Relaxed crystal structures

GeSiC2 (Pmc21), relaxed in r2SCAN:
{"group": "Pmc2_1", "cell": {"a": 3.147, "b": 5.448, "c": 5.178}, "sites": [["Ge", "2a", 0, 0.3303, 0], ["Si", "2b", 0.5, 0.8361, -0.0005], ["C", "2a", 0, 0.3239, 0.3838], ["C", "2b", 0.5, 0.8431, 0.3655]]}

GeSi11C12 (Pm), relaxed in r2SCAN:
{"group": "Pm", "cell": {"a": 16.042, "b": 3.087, "c": 5.07, "beta": 90.02}, "sites": [["Ge", "1a", 0.1109, 0, 0.0036], ["Si", "1a", 0.4455, 0, -0.0003], ["Si", "1a", 0.7767, 0, 0.0002], ["Si", "1a", 0.2235, 0, 0.5017], ["Si", "1a", 0.5557, 0, 0.5], ["Si", "1a", 0.888, 0, 0.5006], ["Si", "1b", 0.2802, 0.5, 0.0004], ["Si", "1b", 0.6111, 0.5, 0], ["Si", "1b", 0.9419, 0.5, 0.0011], ["Si", "1b", 0.0542, 0.5, 0.5037], ["Si", "1b", 0.3896, 0.5, 0.4998], ["Si", "1b", 0.7218, 0.5, 0.5003], ["C", "1a", 0.1113, 0, 0.3916], ["C", "1a", 0.4448, 0, 0.3753], ["C", "1a", 0.7771, 0, 0.3758], ["C", "1a", 0.2266, 0, 0.8742], ["C", "1a", 0.5561, 0, 0.8755], ["C", "1a", 0.8871, 0, 0.8761], ["C", "1b", 0.2785, 0.5, 0.375], ["C", "1b", 0.611, 0.5, 0.3755], ["C", "1b", 0.9435, 0.5, 0.3758], ["C", "1b", 0.0508, 0.5, 0.8728], ["C", "1b", 0.3906, 0.5, 0.8753], ["C", "1b", 0.7216, 0.5, 0.8757]]}

GeSiC2 (P3m1), relaxed in r2SCAN:
{"group": "P3m1", "cell": {"a": 3.147, "c": 5.181}, "sites": [["Si", "1b", "1/3", "2/3", 0], ["C", "1b", "1/3", "2/3", 0.3644], ["Ge", "1c", "2/3", "1/3", 0.4987], ["C", "1c", "2/3", "1/3", 0.8838]]}

LiAlSi2C3 (Cmc21), relaxed in r2SCAN:
{"group": "Cmc2_1", "cell": {"a": 9.583, "b": 5.601, "c": 5.201}, "sites": [["Al", "4a", 0, 0.3596, 0], ["Si", "8b", 0.1777, 0.8254, -0.0085], ["C", "4a", 0, 0.3052, 0.3903], ["C", "8b", 0.173, 0.8473, 0.3644], ["Li", "4a", 0, -0.0099, 0.2228]]}

MgAl2Si4C6 (P-3m1), relaxed in r2SCAN:
{"group": "P-3m1", "cell": {"a": 3.183, "c": 15.841}, "sites": [["Mg", "1a", 0, 0, 0], ["C", "2d", "1/3", "2/3", 0.1005], ["Si", "2d", "2/3", "1/3", 0.1425], ["C", "2d", "2/3", "1/3", 0.262], ["Si", "2d", "1/3", "2/3", 0.3012], ["C", "2d", "1/3", "2/3", 0.4185], ["Al", "2d", "2/3", "1/3", 0.4415]]}

MgBeSi2C3 (P63/mmc), relaxed in r2SCANh:
{"group": "P6_3/mmc", "cell": {"a": 3.085, "c": 16.311}, "sites": [["Mg", "2a", 0, 0, 0], ["C", "4f", "1/3", "2/3", 0.5966], ["Si", "4f", "1/3", "2/3", 0.1389], ["C", "2c", "1/3", "2/3", 0.25], ["Be", "2d", "1/3", "2/3", 0.75]]}

LiAlSi3C4 (Pmn21), relaxed in r2SCAN:
{"group": "Pmn2_1", "cell": {"a": 6.362, "b": 5.523, "c": 5.153}, "sites": [["Al", "2a", 0, 0.8546, 0], ["Si", "2a", 0.5, 0.8274, 0.0279], ["Si", "4b", 0.2551, 0.3235, 1.0236], ["C", "2a", 0, 0.8428, 0.4111], ["C", "2a", 0.5, 0.8074, 0.3944], ["C", "4b", 0.2397, 0.3424, 0.3969], ["Li", "2a", 0, 0.5158, 0.2341]]}

LiAlSi3C4 (P63mc), relaxed in r2SCAN:
{"group": "P6_3mc", "cell": {"a": 6.371, "c": 5.161}, "sites": [["Al", "2b", "1/3", "2/3", 0], ["Si", "6c", 0.8264, 0.1736, 0.0046], ["C", "2b", "1/3", "2/3", 0.3929], ["C", "6c", 0.8395, 0.1605, 0.3787], ["Li", "2a", 0, 0, 0.2291]]}
